Relaxed point defects in NiPd2Sc3 (P4/mmm)

Each is one defect in a periodic cell, named by the atoms that it adds and removes. Nearby atoms may have rearranged, and its site needn't be the most stable one. Unless it was free, the lattice is the bulk crystal's, which may come from another functional.

One Sc vacancy (Ni9Pd18Sc26), relaxed in r2SCAN:
53
Lattice="9.7044 0 0 0 9.7044 0 0 0 9.8159" pbc="T T T"
Ni 0.04 0.04 0
Ni 3.195 0.04 0
Ni 0.04 3.195 0
Ni 3.195 3.195 0
Ni 6.47 3.257 0
Ni 3.257 6.47 0
Ni 6.47 6.47 0
Ni 9.682 6.47 0
Ni 6.47 9.682 0
Sc 4.867 1.617 1.536
Sc 8.073 1.617 1.536
Sc 1.617 4.867 1.536
Sc 1.617 8.073 1.536
Sc 1.617 1.617 1.605
Sc 4.86 4.86 1.55
Sc 8.079 4.86 1.55
Sc 4.86 8.079 1.55
Sc 8.079 8.079 1.55
Pd 3.302 3.302 3.12
Pd 9.637 3.302 3.12
Pd 3.302 9.637 3.12
Pd 9.637 9.637 3.12
Pd 6.47 0.062 3.316
Pd 6.47 3.173 3.316
Pd 0.062 6.47 3.316
Pd 3.173 6.47 3.316
Pd 6.47 6.47 3.254
Sc 4.668 1.617 4.908
Sc 8.271 1.617 4.908
Sc 1.617 4.668 4.908
Sc 4.848 4.848 4.908
Sc 8.091 4.848 4.908
Sc 4.848 8.091 4.908
Sc 8.091 8.091 4.908
Sc 1.617 8.271 4.908
Pd 6.47 0.062 6.5
Pd 6.47 3.173 6.5
Pd 0.062 6.47 6.5
Pd 3.173 6.47 6.5
Pd 6.47 6.47 6.562
Pd 3.302 3.302 6.696
Pd 9.637 3.302 6.696
Pd 3.302 9.637 6.696
Pd 9.637 9.637 6.696
Sc 1.617 1.617 8.21
Sc 4.867 1.617 8.28
Sc 8.073 1.617 8.28
Sc 1.617 4.867 8.28
Sc 4.86 4.86 8.266
Sc 8.079 4.86 8.266
Sc 1.617 8.073 8.28
Sc 4.86 8.079 8.266
Sc 8.079 8.079 8.266
